Relaxed structures: Pm-3m NdHg(110) on P-1 In4Sn3O12(100)

4 cells of NdHg(110) on 1 of In4Sn3O12(100), with [1-1-1] along [010]; the film is strained by −0.7% and −4.8% in the plane and +3.1% along its normal. The learned potential PET-MAD placed the film on the substrate, for up to three pairs of terminations. DFT then relaxed up to 6 Å on each side of the interface, with the rest of the substrate held and the rest of the film rigid, and the same atoms of each slab alone.

The interface (20 Hg, 32 In, 20 Nd, 96 O and 24 Sn atoms), relaxed in r2SCAN+rVV10:
192
Lattice="6.2656 0 0 -2.0471 12.3231 0 0 0 51.2" pbc="T T F"
O 0.95 8.274 6.89
O 2.179 2.003 6.978
O 3.667 9.642 6.982
O 4.714 3.438 7.055
In 0.421 2.892 7.29
Sn -0.736 9.045 7.384
O -0.462 11.16 7.536
O 0.594 5.059 7.585
In 4.784 5.359 7.917
In 3.726 11.538 7.9
O 4.369 7.373 8.143
O 5.338 1.2 8.279
Sn 3.494 2.382 8.414
In 2.377 8.504 8.4
O 3.144 4.427 8.925
O 2.174 10.652 9.015
O 0.87 2.993 9.4
O -0.282 9.268 9.359
Sn 1.271 5.021 9.503
Sn 0.283 11.239 9.458
O 2.751 0.882 9.671
O 1.622 7.01 9.782
O -0.712 5.517 10.017
O -1.672 11.815 9.978
Sn -0.089 1.503 10.339
In -1.08 7.62 10.347
O 4.462 2.654 10.396
O 3.342 8.738 10.518
In 4.155 4.54 11.344
In 3.116 10.683 11.258
O 2.018 4.926 11.389
O 0.929 11.012 11.401
In 3.163 1.238 11.784
Sn 2.181 7.419 11.797
O 5.121 0.469 11.872
O 1.104 1.909 11.937
O 4.074 6.649 11.994
O 0.196 8.101 11.956
O -1.617 10.739 12.883
O 3.394 3.127 12.976
O -0.628 4.589 13.005
O 2.262 9.258 12.954
In 1.324 3.816 13.067
Sn 0.256 9.95 13.05
O 2.503 0.221 13.522
In 0.347 0.496 13.544
O 1.537 6.44 13.522
In -0.67 6.657 13.644
O -0.948 8.615 14.299
O -0.005 2.4 14.411
Sn 4.527 3.603 14.584
In 3.452 9.773 14.604
O 4.108 5.628 14.876
O 3.185 11.924 14.932
O 0.844 10.403 15.019
O 1.842 4.174 15.155
Sn 3.285 0.08 15.394
Sn 2.216 6.195 15.459
O 3.658 2.101 15.698
O 2.609 8.195 15.834
O 0.269 6.674 15.92
O 1.392 0.647 15.977
In 0.001 8.825 16.248
Sn 0.973 2.671 16.268
O 5.505 3.875 16.441
O 4.402 9.983 16.554
In 4.124 11.941 17.209
In 5.154 5.779 17.308
O 2.998 6.054 17.331
O 1.916 12.158 17.331
O -0.137 1.685 17.847
In 4.176 2.459 17.786
Sn 3.197 8.648 17.802
O 2.106 3.148 17.877
O 1.191 9.34 17.899
O -1.195 7.859 17.969
O 3.259 10.468 18.929
O -0.621 11.949 18.859
O 4.391 4.337 18.951
In 2.321 5.026 19.042
O 0.369 5.799 18.981
Sn 1.253 11.16 19.026
O 3.499 1.431 19.497
In 1.343 1.706 19.52
O 2.534 7.65 19.497
In 0.326 7.867 19.619
O 0.048 9.825 20.274
O 0.992 3.609 20.387
Sn -0.741 4.813 20.56
In -1.817 10.983 20.58
O -0.037 0.81 20.908
O 5.105 6.837 20.851
O 1.841 11.613 20.994
O 2.839 5.383 21.13
Sn 4.282 1.29 21.369
Sn 3.212 7.404 21.434
O 4.655 3.311 21.673
O 3.606 9.404 21.809
O 1.265 7.884 21.895
O 2.389 1.857 21.952
Sn 1.97 3.881 22.244
In 0.998 10.035 22.224
O 0.237 5.085 22.417
O -0.867 11.192 22.529
In 0.902 0.827 23.184
O 4.96 1.044 23.306
In -0.115 6.988 23.284
O 3.995 7.264 23.306
O 0.859 2.895 23.823
In 5.173 3.668 23.761
Sn 4.194 9.857 23.778
O 3.103 4.358 23.852
O -0.198 9.069 23.945
O 2.188 10.55 23.874
O 2.425 0.789 24.877
O -0.846 5.535 24.932
Sn 4.307 0.009 25.017
In 3.346 6.227 24.97
O 1.396 6.981 24.973
O 4.256 11.693 24.958
In 2.294 2.889 25.395
O 4.426 2.703 25.517
O 3.55 8.921 25.508
In 1.352 9.059 25.609
O 2.043 4.723 26.399
O 1.097 10.998 26.362
Sn 0.313 6.019 26.532
In -0.768 12.104 26.592
O -0.127 8.021 26.835
O 0.939 2.002 26.879
O 3.792 6.683 27.026
O 4.804 0.554 27.055
Sn 5.228 2.537 27.318
Sn 4.281 8.615 27.436
O 5.412 4.622 27.604
O 4.497 10.626 27.865
O 2.351 9.016 27.971
Sn 3.172 5.138 28.111
In 2.101 11.23 28.32
O 3.41 3.065 28.385
O 1.291 6.101 28.43
O 2.086 0.005 28.65
In 1.675 1.99 28.953
O -0.298 2.573 29.242
O -1.12 8.41 29.4
In 1.296 8.053 29.566
In -0.129 4.875 29.76
Sn -0.967 10.742 29.838
O 3.973 5.572 29.876
O 1.006 10.19 29.929
O 2.651 12.215 30.21
Nd 4.372 1.996 30.779
O 2.167 2.465 30.938
Nd 4.48 7.271 31.279
Nd 2.331 10.68 31.858
Nd 1.385 3.933 32.427
Hg 1.5 7.377 32.432
Hg 0.444 0.832 32.708
Hg -0.7 10.11 32.771
Hg 4.526 4.366 32.927
Hg 3.477 8.921 34.688
Nd 4.827 2.103 34.982
Nd 0.284 8.33 35.071
Nd 3.002 5.871 35.151
Hg 1.923 11.396 35.159
Hg 1.794 2.638 35.29
Hg -0.168 5.207 35.341
Nd -1.11 11.802 35.353
Nd 2.872 0.804 37.956
Hg 6.005 0.804 37.956
Nd 0.794 3.884 37.956
Hg 3.927 3.884 37.956
Hg 1.848 6.965 37.956
Nd 4.981 6.965 37.956
Hg -0.23 10.046 37.956
Nd 2.903 10.046 37.956
Nd 4.963 2.339 40.689
Nd 2.885 5.42 40.689
Nd 0.807 8.501 40.689
Nd -1.271 11.582 40.689
Hg 1.827 2.343 41.218
Hg -0.251 5.424 41.218
Hg 3.936 8.504 41.218
Hg 1.858 11.585 41.218
Hg 6.005 0.806 43.443
Hg 3.927 3.887 43.443
Hg 1.849 6.968 43.443
Hg -0.229 10.049 43.443
Nd 2.872 0.805 43.936
Nd 0.794 3.885 43.936
Nd 4.981 6.966 43.936
Nd 2.903 10.047 43.936

The strained slab of Pm-3m NdHg(110) alone (20 Hg and 20 Nd atoms), relaxed in r2SCAN+rVV10:
40
Lattice="6.2656 0 0 -2.0471 12.3231 0 0 0 25.6" pbc="T T F"
Nd 2.779 0.695 7.124
Nd 4.89 6.856 7.126
Nd 0.572 3.644 7.231
Nd 2.682 9.805 7.231
Hg 3.705 3.825 7.421
Hg -0.452 9.986 7.422
Hg 5.907 0.516 7.47
Hg 1.751 6.678 7.47
Hg 1.703 1.981 9.836
Hg -0.508 5.349 9.791
Hg 3.813 8.143 9.836
Hg 1.601 11.511 9.787
Nd 4.842 2.207 10.09
Nd 2.623 5.133 10.128
Nd 0.685 8.368 10.09
Nd -1.534 11.295 10.129
Nd 2.692 0.59 12.77
Hg 5.825 0.59 12.77
Nd 0.614 3.671 12.77
Hg 3.747 3.671 12.77
Hg 1.668 6.752 12.77
Nd 4.801 6.752 12.77
Hg -0.41 9.832 12.77
Nd 2.723 9.832 12.77
Nd 4.783 2.126 15.503
Nd 2.705 5.206 15.503
Nd 0.627 8.287 15.503
Nd -1.451 11.368 15.503
Hg 1.647 2.129 16.032
Hg -0.431 5.21 16.032
Hg 3.756 8.291 16.032
Hg 1.678 11.372 16.032
Hg 5.825 0.593 18.257
Hg 3.747 3.674 18.257
Hg 1.669 6.754 18.257
Hg -0.409 9.835 18.257
Nd 2.692 0.591 18.75
Nd 0.614 3.672 18.75
Nd 4.801 6.753 18.75
Nd 2.723 9.833 18.75
